Relaxed point defects in Sr2In2O5 (Ima2)

Each is one defect in a periodic cell, named by the atoms that it adds and removes. Nearby atoms may have rearranged, and its site needn't be the most stable one. Unless it was free, the lattice is the bulk crystal's, which may come from another functional.

C in place of one O atom (CIn20O49Sr20, charge +4), loosely relaxed in r2SCAN:
90
Lattice="-7.9306 3.0332 8.7548 7.9306 3.0332 8.7548 -7.9306 9.0997 -2.9183" pbc="T T T"
O -5.758 9.618 -0.211
In -7.976 9.129 -0.074
O -0.236 1.619 1.423
O -7.813 7.629 1.402
O -3.964 8.779 2.473
O -5.694 5.794 2.56
O -2.235 5.794 2.559
Sr 1.504 2.913 2.834
Sr -1.814 3.298 2.845
Sr -6.467 9.173 2.813
In -7.904 6.07 2.865
Sr -9.76 8.838 2.921
In -3.965 6.685 3.137
In -3.964 10.839 4.063
O -0.129 1.556 4.329
O 0.237 4.548 4.325
O -8.205 10.625 4.274
O -7.677 7.563 4.35
O -0.253 7.562 4.351
O -5.458 9.815 5.117
O -2.467 9.815 5.116
O -3.965 6.836 5.232
O -11.895 11.418 5.159
O 2.849 2.909 5.392
O -5.62 3.596 5.395
O -2.309 3.595 5.393
O -10.198 8.549 5.514
Sr 1.744 6.094 5.717
In -0.297 3.064 5.768
In -8.113 9.104 5.751
In 0.181 9.105 5.752
Sr -6.2 5.971 5.874
Sr -1.729 5.97 5.874
Sr -6.362 12.088 5.893
Sr -1.569 12.089 5.894
In -3.964 2.608 5.996
In -3.963 8.703 6.086
In -11.895 9.517 6.062
O -8.106 4.508 7.219
O 0.176 4.51 7.218
O -7.571 7.699 7.227
O -0.362 7.699 7.227
O -8.202 10.623 7.2
O 0.271 10.625 7.199
O -3.965 8.509 8.103
O -11.895 9.933 8.143
O 3.965 3.515 8.178
O -10.142 6.472 8.289
O 2.211 6.472 8.292
O -5.754 11.667 8.421
O -2.176 11.667 8.422
O -10.102 12.651 8.543
O -5.717 5.683 8.558
O -2.214 5.683 8.557
In -7.95 6.108 8.626
In 0.019 6.108 8.626
In -7.884 12.162 8.68
In 3.966 5.548 8.786
Sr -9.674 8.94 8.757
Sr 1.745 8.94 8.756
Sr -6.301 9.268 8.786
Sr -1.63 9.268 8.788
In -3.965 12.531 8.823
Sr -6.147 3.264 8.868
Sr -1.783 3.265 8.87
In -11.895 11.852 9.037
In -3.965 6.585 9.095
O -7.824 7.579 10.145
O -0.105 7.579 10.146
O 0.236 4.651 10.177
O -8.045 10.662 10.157
O 3.966 5.348 10.887
O -3.965 12.853 10.932
In -3.965 8.425 11.314
O -5.708 9.457 11.527
O -2.22 9.457 11.52
Sr -1.503 5.947 11.589
Sr 1.815 6.332 11.6
In -7.955 9.103 11.62
Sr -9.392 12.206 11.567
Sr -6.099 11.872 11.68
O -7.65 13.656 13.027
O 0.129 4.59 13.083
O -0.235 7.582 13.08
O -3.964 7.807 13.582
C -3.964 6.588 13.949
O -2.846 5.943 14.148
O -5.665 11.583 14.274
In 0.298 6.097 14.523
Sr -1.742 9.127 14.472

C in place of one O atom (CIn20O49Sr20, charge -1, atomic moments summing to 0.6 μB), loosely relaxed in r2SCAN:
90
Lattice="-7.9306 3.0332 8.7548 7.9306 3.0332 8.7548 -7.9306 9.0997 -2.9183" pbc="T T T"
O -2.152 3.457 -0.148
In -8.149 9.017 -0.076
O -7.687 7.605 1.403
O -8.226 10.534 1.401
O -0.034 1.484 1.457
O -4.006 8.404 2.262
O -5.783 5.595 2.645
O -2.197 5.613 2.605
Sr -1.751 3.226 2.853
Sr -1.734 9.176 2.869
Sr 1.529 2.822 3.049
Sr -9.676 8.975 3.029
Sr -6.251 9.188 2.976
In -3.989 6.48 3.051
O 0.251 4.555 4.345
O -7.711 7.54 4.334
O -0.288 7.522 4.361
O -8.289 10.648 4.379
O -11.898 11.344 5.125
O -3.983 6.748 5.154
O -2.229 3.498 5.405
O -5.752 3.476 5.488
O -5.758 9.515 5.525
O -10.153 8.576 5.569
O -2.207 9.514 5.551
O 2.073 2.518 5.721
Sr -1.786 11.921 5.663
Sr -6.229 11.951 5.74
In -0.086 3.012 5.802
In 3.931 3.371 5.797
Sr -6.234 5.895 5.801
Sr -1.732 5.903 5.841
In -7.951 9.06 5.799
In -0.02 9.077 5.788
Sr -9.64 6.174 5.942
Sr 1.683 6.196 5.895
In -3.97 2.638 5.981
In -3.985 8.655 6.036
In -11.923 9.449 6.082
O 0.242 4.516 7.239
O -8.209 4.471 7.284
O -7.683 7.569 7.262
O -0.289 7.619 7.289
O -8.181 10.516 7.273
O 0.332 10.581 7.259
O 3.928 3.76 7.993
O -3.992 8.261 8.11
O -11.909 9.785 8.136
O -5.723 5.493 8.256
O -2.22 5.498 8.34
O -2.279 11.59 8.289
O -5.732 11.599 8.38
O 2.165 6.536 8.503
O -10.081 12.446 8.545
Sr -6.259 3.116 8.668
In -7.858 6.028 8.7
In -0.059 6.031 8.69
In -7.894 12.077 8.685
Sr -9.665 8.996 8.803
Sr 1.702 8.961 8.797
Sr -6.219 9.198 8.791
Sr -1.773 9.153 8.781
In -12.126 11.958 8.825
Sr -1.748 3.121 8.873
In 3.947 5.639 8.892
In -3.997 12.49 8.909
In -3.994 6.294 9.016
O 0.251 4.541 10.157
O -7.632 7.498 10.209
O -0.315 7.503 10.201
O -8.144 10.62 10.189
O -7.649 13.606 10.154
O 3.948 5.32 11.006
O -3.971 12.832 10.982
C -3.987 6.796 11.161
O -2.21 9.694 11.315
O -5.746 9.668 11.397
Sr 1.707 6.215 11.637
In -7.89 9.094 11.63
In -0.082 9.089 11.613
Sr -1.589 5.77 11.737
Sr -6.236 12.003 11.721
In -3.961 8.81 11.907
O -3.993 5.892 12.214
O -0.32 7.613 13.115
O -7.652 13.654 13.096
O -3.974 8.458 14.019
O -5.76 11.635 14.292
O -2.147 5.545 14.542
In 0.005 6.043 14.528

C in place of one O atom (CIn20O49Sr20, charge +1, atomic moments summing to 0.7 μB), loosely relaxed in r2SCAN:
90
Lattice="-7.9306 3.0332 8.7548 7.9306 3.0332 8.7548 -7.9306 9.0997 -2.9183" pbc="T T T"
O -2.19 3.312 -0.384
In -8.073 9.102 -0.069
C -5.355 9.407 -0.013
Sr -6.201 5.99 0.072
O -0.058 1.594 1.421
O -7.706 7.638 1.391
O -8.273 10.582 1.406
O -2.279 5.46 2.516
O -3.879 8.385 2.505
O -5.77 5.651 2.77
Sr -6.215 9.238 2.898
Sr -1.754 3.159 2.957
Sr -9.638 8.976 2.991
In -3.927 6.403 3.188
Sr -1.703 9.379 3.164
O 0.196 4.651 4.276
O -7.753 7.591 4.295
O -0.258 7.622 4.306
O -8.195 10.708 4.342
O -11.856 11.398 5.122
O -3.922 6.781 5.247
O 2.16 2.554 5.384
O -2.19 3.58 5.508
O -5.731 9.557 5.456
O -5.754 3.5 5.618
In -0.008 3.07 5.744
Sr -6.256 5.951 5.652
O -10.106 8.603 5.653
O -2.157 9.625 5.667
Sr 1.663 6.29 5.786
In -7.914 9.12 5.757
In 0.056 9.176 5.823
Sr -1.729 12.049 5.784
In 3.889 3.467 5.938
Sr -6.262 11.964 5.851
In -3.933 2.676 5.964
Sr -1.69 5.976 5.953
In -3.962 8.735 6.038
In -11.869 9.528 6.056
O -8.02 4.54 7.229
O 0.276 4.572 7.205
O -7.611 7.549 7.195
O 0.514 10.727 7.235
O -0.2 7.7 7.266
O -8.136 10.538 7.292
O 3.901 3.735 8.041
O -3.99 8.396 8.093
O -11.812 9.768 8.165
O -2.224 11.659 8.297
O -10.055 12.744 8.266
O 2.218 6.631 8.412
Sr -6.231 3.169 8.501
O -5.786 11.618 8.517
O -2.149 5.763 8.556
Sr -9.594 8.746 8.59
Sr -1.727 3.297 8.736
In -7.979 6.07 8.66
In 0.055 6.099 8.685
Sr -6.195 9.209 8.714
In -7.966 12.162 8.69
In -4.208 6.286 8.751
Sr -1.774 9.151 8.761
In 3.905 5.649 8.912
In -3.994 12.481 8.908
In -11.173 11.416 9.284
O 0.372 4.598 10.145
O -7.732 7.626 10.089
O -8.917 10.747 10.084
O -0.199 7.582 10.17
O -7.601 13.578 10.206
O -5.084 3.961 10.652
O -4.081 6.881 10.926
O 3.933 5.318 10.996
O -3.927 12.869 10.978
O -2.262 9.611 11.337
O -5.894 9.667 11.265
Sr -1.824 6.035 11.506
In -8.121 9.195 11.536
In -0.056 9.134 11.579
Sr -6.317 6.145 11.66
Sr 1.67 6.223 11.669
In -4.086 8.79 11.741
Sr -6.182 12.077 11.72
O -0.297 7.638 13.057
O -7.744 13.741 13.103
O -4.047 8.431 13.849
O -5.708 11.742 14.232
O -2.219 5.684 14.306
In -0.041 6.083 14.454
Sr -1.744 9.213 14.524

C in place of one O atom (CIn20O49Sr20, charge +3, atomic moments summing to 0.6 μB), loosely relaxed in r2SCAN:
90
Lattice="-7.9306 3.0332 8.7548 7.9306 3.0332 8.7548 -7.9306 9.0997 -2.9183" pbc="T T T"
O -6.391 8.057 -1.19
C -5.616 8.982 -0.701
O -2.146 3.348 -0.074
In -8.347 9.169 -0.089
Sr -6.17 5.85 0.172
O -7.813 7.669 1.283
O -3.989 8.398 2.351
O -2.219 5.675 2.595
O -5.794 5.631 2.716
Sr -1.847 3.34 2.939
Sr -1.713 9.216 2.96
Sr -6.279 9.254 2.986
Sr 1.732 3.195 3.137
Sr -9.726 8.933 3.065
In -3.99 6.461 3.169
O -0.287 1.662 4.119
O -7.724 7.594 4.294
O -8.26 10.646 4.264
O 0.217 4.694 4.422
O -0.284 7.548 4.351
O -11.82 11.353 5.101
O -3.984 6.802 5.23
O -2.25 3.585 5.447
O 2.102 2.557 5.544
O -10.18 8.562 5.528
O -5.789 9.573 5.524
O -2.173 9.507 5.582
Sr -1.912 11.905 5.619
O -5.79 3.471 5.653
Sr -6.264 5.977 5.741
In 0.012 9.054 5.741
In -0.099 3.077 5.775
In -8.005 9.121 5.771
In -3.948 2.609 5.925
Sr -1.736 5.965 5.896
Sr 1.7 6.229 5.902
Sr -6.318 11.99 5.86
In 3.87 3.414 6.02
In -4.007 8.743 6.046
In -11.922 9.475 6.061
O -7.78 7.627 7.244
O -8.258 10.608 7.222
O 0.158 4.566 7.279
O -8.246 4.463 7.39
O -0.178 7.891 7.418
O 3.834 3.769 8.094
O -4.05 8.403 8.12
O -5.776 5.686 8.235
O -11.792 9.59 8.17
O -2.374 11.506 8.173
Sr -6.113 3.272 8.253
O -5.818 11.651 8.439
O -2.21 5.703 8.463
O 2.16 6.526 8.458
O -10.113 12.62 8.501
In -7.879 6.088 8.654
In -0.017 6.095 8.732
Sr -6.266 9.27 8.743
In -7.968 12.13 8.709
Sr -1.741 3.241 8.797
Sr -9.586 8.847 8.765
In -4.038 6.461 8.934
Sr -1.838 9.12 8.882
In -4.038 12.491 8.875
In 3.909 5.662 8.988
In -11.691 11.506 9.042
O 0.207 4.618 10.225
O -8.215 10.602 10.153
O -7.72 7.366 10.27
O -0.262 7.535 10.255
O -7.723 13.581 10.264
O -5.855 4.133 10.677
O -3.959 6.834 11.003
O -3.971 12.809 10.951
O 3.89 5.358 11.079
O -5.793 9.515 11.323
O -2.221 9.6 11.371
In -7.972 9.117 11.624
In -0.067 9.13 11.619
Sr -1.748 5.925 11.691
Sr 1.627 6.206 11.745
Sr -6.227 11.947 11.663
In -3.988 8.761 11.849
O -0.327 7.653 13.164
O -7.75 13.729 13.241
O -4.025 8.36 13.918
O -5.76 11.682 14.231
O -2.243 5.587 14.478
In -0.089 6.065 14.536
Sr -1.762 9.218 14.646

P in place of one O atom (In20O49PSr20, charge -1), loosely relaxed in r2SCAN:
90
Lattice="-7.9306 3.0332 8.7548 7.9306 3.0332 8.7548 -7.9306 9.0997 -2.9183" pbc="T T T"
O -2.192 3.546 -0.284
O -5.846 9.493 -0.249
In -8.057 9.055 -0.056
Sr -6.243 5.965 0.018
O -0.331 1.55 1.432
O -7.715 7.612 1.431
O -8.316 10.563 1.442
O -3.963 8.49 2.269
O -5.728 5.663 2.592
O -2.198 5.663 2.592
Sr -1.808 3.26 2.895
Sr -6.262 9.256 2.898
Sr 1.333 2.785 3.01
Sr -9.662 8.957 3.017
In -3.963 6.544 3.052
O -7.692 7.579 4.335
O -0.234 7.579 4.335
O 0.157 4.614 4.378
O -8.266 10.665 4.374
O -3.963 6.805 5.138
O -11.893 11.421 5.226
O -5.691 3.534 5.481
O -2.234 3.533 5.478
O -5.733 9.564 5.465
O -2.194 9.565 5.462
O 2.113 2.565 5.635
O -10.123 8.638 5.608
In -0.079 3.04 5.816
In 3.967 3.408 5.835
Sr -6.211 5.938 5.81
Sr -1.715 5.938 5.81
In -7.905 9.104 5.792
In -0.022 9.105 5.791
Sr -6.188 11.974 5.761
Sr -1.738 11.974 5.762
Sr -9.612 6.22 5.883
Sr 1.687 6.219 5.883
In -3.962 8.725 5.993
In -3.962 2.664 6.067
In -11.895 9.491 6.092
O -8.238 4.506 7.274
O 0.312 4.507 7.273
O -7.633 7.62 7.264
O -0.293 7.62 7.263
O -8.146 10.565 7.269
O 0.219 10.565 7.269
O 3.968 3.749 7.996
O -3.963 8.296 8.048
O -11.893 9.908 8.156
O -5.753 5.526 8.28
O -2.175 5.525 8.278
O -5.672 11.576 8.392
O -2.254 11.577 8.392
O 2.196 6.579 8.474
O -10.01 12.527 8.506
In -7.912 6.056 8.68
In -0.015 6.056 8.68
In -7.798 12.089 8.699
In 3.968 5.661 8.839
Sr -9.613 8.998 8.773
Sr -6.172 9.177 8.825
Sr -1.754 9.178 8.825
Sr -6.24 3.169 8.86
Sr -1.686 3.17 8.859
In -3.964 6.329 8.917
In -11.893 11.909 8.93
In -3.963 12.509 8.945
O 0.336 4.583 10.187
O -7.715 7.543 10.185
O -0.212 7.543 10.184
O -8.141 10.645 10.185
O -7.539 13.596 10.198
O 3.967 5.314 10.958
O -3.963 12.87 11.028
P -3.967 6.337 11.359
O -5.718 9.635 11.42
O -2.208 9.637 11.418
In -7.893 9.116 11.623
In -0.033 9.115 11.623
Sr 1.811 6.294 11.651
Sr -9.593 12.289 11.651
Sr -1.324 5.819 11.767
Sr -6.194 11.99 11.772
In -3.962 8.691 11.937
O -0.152 7.649 13.132
O -7.59 13.699 13.129
O -3.963 8.498 14.093
O -2.108 5.598 14.389
O -5.735 11.671 14.364
In 0.085 6.074 14.569

P in place of one O atom (In20O49PSr20, charge +1), loosely relaxed in r2SCAN:
90
Lattice="-7.9306 3.0332 8.7548 7.9306 3.0332 8.7548 -7.9306 9.0997 -2.9183" pbc="T T T"
O -4.08 6.516 -0.411
O -2.106 3.391 -0.04
In -8.074 9.052 -0.02
In -4.86 8.262 0.544
O -6.891 7.748 1.275
O -8.307 10.43 1.536
O 0.233 1.545 1.591
O -4.057 8.311 2.475
O -5.758 5.476 2.693
O -2.176 5.583 2.681
In -7.864 6.126 2.835
Sr -1.665 3.194 2.892
Sr -1.773 9.217 2.893
In -3.99 6.342 3.182
Sr -9.779 9.092 3.192
Sr -6.247 9.356 3.207
O 0.271 4.553 4.312
O -0.239 7.542 4.35
O -7.751 7.636 4.29
O -8.184 10.693 4.424
O -11.869 11.201 4.958
O -4.008 6.721 5.254
O -2.217 3.496 5.448
O 2.161 2.61 5.545
O -5.803 3.472 5.522
O -2.212 9.511 5.573
O -10.178 8.609 5.713
O -5.791 9.585 5.688
In -0.049 3.02 5.76
Sr -6.263 5.897 5.842
Sr -1.716 5.909 5.832
Sr 1.687 6.174 5.842
In -0.006 9.089 5.787
Sr -1.708 11.903 5.766
Sr -6.275 12.051 5.847
In -3.996 2.625 5.863
In -7.993 9.115 5.876
In 3.951 3.469 5.989
Sr -9.622 6.205 5.976
In -4.005 8.666 6.038
In -11.946 9.527 6.207
O 0.176 4.5 7.228
O -8.208 4.472 7.332
O -7.722 7.575 7.263
O -0.265 7.581 7.257
O -8.352 10.612 7.306
O 0.319 10.598 7.28
O 3.973 3.723 8.086
O -4.002 8.336 8.111
O -5.73 5.596 8.294
O -2.199 11.612 8.303
O -2.208 5.617 8.384
O -5.763 11.667 8.376
O 2.151 6.306 8.47
O -10.292 12.758 8.475
Sr -6.167 3.15 8.618
Sr -1.799 3.165 8.728
In -0.096 6.006 8.695
Sr 1.608 8.639 8.665
Sr -1.799 9.14 8.689
In -7.928 12.131 8.697
In -7.829 6.032 8.754
Sr -9.665 8.928 8.844
Sr -6.209 9.248 8.763
In -3.964 12.457 8.898
In 3.985 5.622 8.992
In -3.991 6.378 8.987
O 0.168 4.59 10.205
O -7.596 7.576 10.181
O -0.281 7.61 10.152
O -8.235 10.675 10.185
O -7.752 13.618 10.168
P -3.901 3.925 10.829
O -4.017 12.793 10.948
O -3.899 7.079 10.97
O 3.964 5.328 11.084
O -2.075 9.786 11.191
O -5.715 9.668 11.381
In -7.909 9.124 11.617
Sr -1.746 6.037 11.749
Sr -6.098 6.094 11.747
Sr 1.664 6.141 11.691
Sr -6.259 12.029 11.742
In -3.862 8.957 11.817
O -0.326 7.693 13.125
O -7.721 13.676 13.101
O -3.923 8.44 13.892
O -2.214 5.599 14.34
O -5.763 11.64 14.421
In -0.051 6.073 14.526

P in place of one O atom (In20O49PSr20, charge +3), loosely relaxed in r2SCAN:
90
Lattice="-7.9306 3.0332 8.7548 7.9306 3.0332 8.7548 -7.9306 9.0997 -2.9183" pbc="T T T"
O -5.726 9.593 -0.311
In -7.897 9.123 -0.07
O -0.195 1.628 1.424
O -7.749 7.62 1.398
O -3.965 8.501 2.301
O -5.726 5.657 2.564
O -2.203 5.658 2.559
Sr -9.723 8.875 2.848
Sr -6.344 9.227 2.817
Sr -1.746 3.246 2.872
In -7.911 6.071 2.872
In -3.964 6.527 3.073
O -0.06 1.55 4.324
O 0.307 4.546 4.322
O -7.574 7.582 4.327
O -0.356 7.578 4.331
O -8.218 10.652 4.275
In -3.967 11.115 4.313
O -5.451 9.876 5.148
O -2.487 9.876 5.148
O -11.896 11.398 5.124
O -3.965 6.8 5.17
O -5.675 3.564 5.43
O -2.259 3.57 5.424
O -10.17 8.549 5.46
O 2.734 2.719 5.562
In -8.086 9.11 5.716
In 0.159 9.108 5.718
In -0.206 3.069 5.76
Sr 1.77 6.117 5.755
Sr -6.195 5.961 5.867
Sr -1.736 5.965 5.871
Sr -6.428 12.109 5.946
Sr -1.502 12.107 5.945
In -3.965 2.608 5.954
In -3.968 8.678 6
In -11.895 9.481 5.994
O -8.113 4.525 7.227
O 0.182 4.525 7.226
O -7.591 7.709 7.215
O -0.34 7.71 7.217
O -8.18 10.629 7.183
O 0.255 10.63 7.181
O -3.965 8.545 8.022
O -11.895 9.841 8.076
O -10.126 6.49 8.333
O 2.197 6.489 8.329
O -10.133 12.626 8.438
O -5.692 5.694 8.505
O -2.237 5.697 8.51
O -5.795 11.721 8.516
O -2.134 11.719 8.511
O 3.964 3.55 8.612
In -7.917 6.123 8.625
In -0.009 6.123 8.624
In -7.964 12.157 8.686
Sr -6.122 3.27 8.795
Sr -1.808 3.269 8.795
Sr -9.653 8.932 8.76
Sr 1.724 8.931 8.763
Sr -6.284 9.29 8.775
Sr -1.646 9.289 8.776
In -3.964 12.559 8.767
In 3.966 5.638 8.88
In -11.894 11.76 8.95
In -3.966 6.662 9.068
O -7.758 7.589 10.136
O -0.166 7.588 10.136
O 0.198 4.66 10.178
O -8.108 10.654 10.155
O -3.964 12.856 10.905
O 3.965 5.44 10.986
In -3.965 8.445 11.342
Sr -1.571 5.93 11.546
O -5.715 9.486 11.526
O -2.214 9.486 11.513
Sr -6.358 5.93 11.553
Sr 1.747 6.278 11.632
In -7.95 9.104 11.627
Sr -6.136 11.909 11.601
Sr -9.516 12.26 11.576
O -7.653 13.682 13.028
O 0.058 4.586 13.077
O -0.308 7.582 13.077
P -3.957 6.464 13.563
O -3.962 7.975 13.954
O -5.69 11.584 14.212
O -2.722 5.757 14.329
In 0.198 6.102 14.515
Sr -1.767 9.151 14.516

P in place of one O atom (In20O49PSr20, atomic moments summing to 0.5 μB), loosely relaxed in r2SCAN:
90
Lattice="-7.9306 3.0332 8.7548 7.9306 3.0332 8.7548 -7.9306 9.0997 -2.9183" pbc="T T T"
In -8.077 9.155 -0.07
Sr -6.216 5.965 0.027
O -0.577 1.603 1.433
O -7.722 7.604 1.379
O -8.331 10.602 1.472
O -3.888 8.357 2.433
O -5.736 5.608 2.649
O -2.203 5.606 2.557
In -0.066 6.099 2.889
Sr -6.22 9.264 2.888
Sr -1.752 3.213 2.953
Sr -9.634 8.952 2.994
Sr -1.65 9.244 3
In -3.953 6.41 3.19
O -7.656 7.586 4.307
O 0.193 4.649 4.4
O -0.259 7.539 4.412
O -8.21 10.691 4.387
O -11.817 11.357 5.124
O -3.96 6.735 5.267
O -2.233 3.595 5.505
O -10.113 8.607 5.529
O -5.72 9.557 5.494
O 2.136 2.617 5.553
O -2.182 9.545 5.6
O -5.751 3.489 5.667
In -0.078 3.052 5.811
Sr -6.26 5.925 5.844
In -7.91 9.093 5.779
In 0.019 9.13 5.812
Sr -6.236 11.961 5.829
Sr -1.716 11.974 5.837
Sr -9.64 6.217 5.877
Sr 1.694 6.249 5.869
In -3.937 2.626 5.97
In 3.952 3.408 6.015
Sr -1.692 5.958 5.955
In -3.969 8.698 6.049
In -11.871 9.481 6.06
O -8.219 4.47 7.247
O 0.399 10.714 7.173
O 0.216 4.557 7.266
O -7.692 7.586 7.254
O -0.229 7.691 7.335
O -8.141 10.538 7.288
O 3.954 3.742 8.1
O -3.983 8.338 8.134
O -11.785 9.656 8.169
O -5.792 5.621 8.338
P -13.475 12.717 8.25
Sr -6.215 3.148 8.378
O -10.144 6.535 8.373
O 2.207 6.573 8.444
O -5.695 11.589 8.438
O -2.231 11.555 8.39
O -9.951 12.534 8.523
O -2.191 5.61 8.572
In -7.954 6.02 8.714
In 0.043 6.077 8.727
Sr -9.541 8.87 8.746
In -7.834 12.117 8.708
Sr -1.702 3.181 8.848
Sr -6.221 9.208 8.797
Sr -1.734 9.184 8.821
In 3.967 5.685 8.928
In -3.949 12.501 8.902
In -4.029 6.385 8.969
In -11.617 11.542 9.1
O 0.337 4.565 10.165
O -0.244 7.519 10.23
O -7.69 7.552 10.193
O -8.129 10.677 10.232
O 3.945 5.348 11.023
O -3.972 6.818 11.043
O -3.953 12.829 10.987
O -5.761 9.495 11.434
O -2.187 9.595 11.364
Sr -1.719 5.878 11.646
In 0.002 9.113 11.616
Sr 1.693 6.224 11.684
Sr -6.209 11.959 11.699
Sr -6.267 6.289 11.823
In -3.933 8.749 11.884
O -7.744 13.623 13.021
O 0.354 4.544 13.068
O -0.282 7.642 13.105
O -3.981 8.385 13.961
O -2.23 5.562 14.234
O -5.72 11.689 14.274
In -0.062 6.056 14.48

P in place of one O atom (In20O49PSr20, charge +2, atomic moments summing to 0.5 μB), loosely relaxed in r2SCAN:
90
Lattice="-7.9306 3.0332 8.7548 7.9306 3.0332 8.7548 -7.9306 9.0997 -2.9183" pbc="T T T"
O -4.084 6.615 -0.483
O -2.129 3.416 -0.071
In -8.069 9.059 -0.025
In -4.888 8.245 0.58
O -6.893 7.756 1.285
O -8.302 10.445 1.518
O 0.23 1.544 1.578
O -4.039 8.328 2.471
O -5.724 5.484 2.67
O -2.186 5.584 2.681
In -7.829 6.123 2.832
Sr -1.695 3.191 2.922
Sr -1.751 9.215 2.939
Sr -9.732 9.046 3.147
In -3.98 6.364 3.211
Sr -6.223 9.361 3.234
O 0.234 4.553 4.319
O -7.734 7.631 4.287
O -0.239 7.534 4.357
O -8.15 10.676 4.414
O -11.891 11.315 5.113
O -4.002 6.727 5.279
O 2.175 2.599 5.493
O -2.214 3.476 5.524
O -5.801 3.457 5.586
O -2.204 9.507 5.595
O -10.17 8.619 5.657
O -5.787 9.583 5.713
In -0.032 3.008 5.759
Sr 1.694 6.159 5.826
In 0.001 9.085 5.793
Sr -1.725 11.897 5.789
Sr -6.267 5.902 5.853
Sr -1.704 5.904 5.851
Sr -9.621 6.208 5.95
In -7.993 9.119 5.88
Sr -6.238 12.043 5.855
In -3.995 2.621 5.964
In 3.963 3.456 5.962
In -3.998 8.672 6.064
In -11.945 9.497 6.145
O 0.193 4.48 7.24
O -8.235 4.462 7.333
O -7.742 7.583 7.263
O -0.241 7.576 7.26
O -8.361 10.632 7.311
O 0.346 10.601 7.282
O 3.981 3.702 8.062
O -3.99 8.347 8.139
O -5.754 5.625 8.303
O -2.189 11.6 8.342
O -10.431 12.791 8.322
O -2.193 5.615 8.424
O 2.17 6.301 8.45
O -5.725 11.639 8.406
Sr -6.248 3.173 8.589
Sr -1.72 3.173 8.679
In -7.871 6.04 8.746
In -0.06 6.001 8.696
Sr 1.634 8.631 8.655
Sr -1.773 9.132 8.693
In -7.838 12.115 8.707
Sr -9.681 8.943 8.847
Sr -6.215 9.218 8.768
In 3.992 5.595 8.983
In -3.993 6.386 8.956
In -3.944 12.454 8.957
O -0.233 7.607 10.149
O 0.172 4.58 10.217
O -7.639 7.577 10.183
O -8.237 10.688 10.193
O -7.749 13.619 10.154
P -3.996 3.981 10.822
O -3.891 6.965 10.997
O -4.009 12.799 11.016
O 3.973 5.296 11.077
O -2.066 9.722 11.196
O -5.716 9.597 11.379
In -7.934 9.124 11.618
Sr -6.174 6.14 11.729
Sr -1.652 6.06 11.71
Sr 1.711 6.151 11.723
Sr -6.259 11.984 11.747
In -3.855 8.887 11.805
O -0.277 7.686 13.121
O -7.748 13.659 13.09
O -3.919 8.43 13.884
O -2.215 5.58 14.271
O -5.759 11.627 14.372
In -0.064 6.064 14.524

Co in place of one In atom (CoIn19O50Sr20, atomic moments summing to 3.8 μB), loosely relaxed in r2SCAN:
90
Lattice="-7.9306 3.0332 8.7548 7.9306 3.0332 8.7548 -7.9306 9.0997 -2.9183" pbc="T T T"
O -5.736 9.589 -0.288
In -7.933 9.087 -0.052
O -0.254 1.546 1.413
O -7.653 7.624 1.445
O -8.243 10.566 1.427
O -3.965 8.393 2.276
O -5.722 5.581 2.602
O -2.208 5.58 2.6
Sr -1.699 3.178 2.95
In -7.903 6.067 2.874
Sr -9.625 8.947 2.946
Sr -6.225 9.255 2.955
Sr -1.705 9.254 2.956
In -3.964 6.456 3.105
O 0.283 4.565 4.328
O -8.16 10.657 4.347
O -7.655 7.531 4.376
O -0.276 7.529 4.379
O -3.965 6.785 5.183
O -11.895 11.409 5.181
O 2.184 2.57 5.542
O -5.721 3.529 5.542
O -2.208 3.531 5.538
O -10.125 8.613 5.525
O -5.726 9.562 5.559
O -2.203 9.562 5.557
In -0.013 3.031 5.764
Sr -9.62 6.21 5.824
Sr 1.689 6.209 5.824
In -7.93 9.103 5.797
In 0.001 9.103 5.797
Sr -6.204 5.941 5.893
Sr -1.727 5.942 5.896
Sr -6.243 11.957 5.857
Sr -1.686 11.958 5.858
In -3.964 2.634 6.007
In 3.966 3.412 6.02
In -11.895 9.478 6.025
In -3.964 8.69 6.085
O -8.25 10.599 7.247
O 0.322 10.602 7.244
O -8.053 4.536 7.265
O 0.123 4.539 7.263
O -7.642 7.622 7.284
O -0.287 7.624 7.287
O 3.966 3.729 8.111
O -3.965 8.234 8.149
O -11.896 9.817 8.113
O -10.132 6.527 8.406
O 2.203 6.526 8.409
O -5.731 11.599 8.432
O -2.199 11.598 8.429
O -10.123 12.623 8.464
O -5.594 5.73 8.643
O -2.336 5.73 8.638
In -7.959 6.081 8.709
In 0.03 6.081 8.709
In -7.927 12.12 8.703
Sr -6.212 3.226 8.786
Sr -1.717 3.224 8.786
Sr -9.627 8.959 8.779
Sr 1.697 8.959 8.778
Sr -6.177 9.156 8.826
Sr -1.753 9.155 8.826
In 3.967 5.667 8.93
In -11.895 11.757 8.941
In -3.964 12.481 8.917
Co -3.965 6.428 8.96
O 0.255 4.577 10.166
O -7.721 7.55 10.187
O -0.209 7.547 10.189
O -8.207 10.66 10.202
O -7.617 13.602 10.179
O -3.964 6.837 10.895
O 3.966 5.327 11.017
O -3.964 12.833 11.01
O -5.751 9.573 11.392
O -2.179 9.574 11.39
Sr -6.189 5.94 11.612
Sr -1.739 5.941 11.615
In -7.957 9.101 11.63
Sr 1.7 6.212 11.705
Sr -6.234 11.98 11.7
In -3.964 8.71 11.831
O -0.279 7.602 13.086
O -7.701 13.688 13.099
O -3.965 8.374 13.928
O -2.184 5.602 14.293
O -5.735 11.646 14.28
In 0.013 6.064 14.519
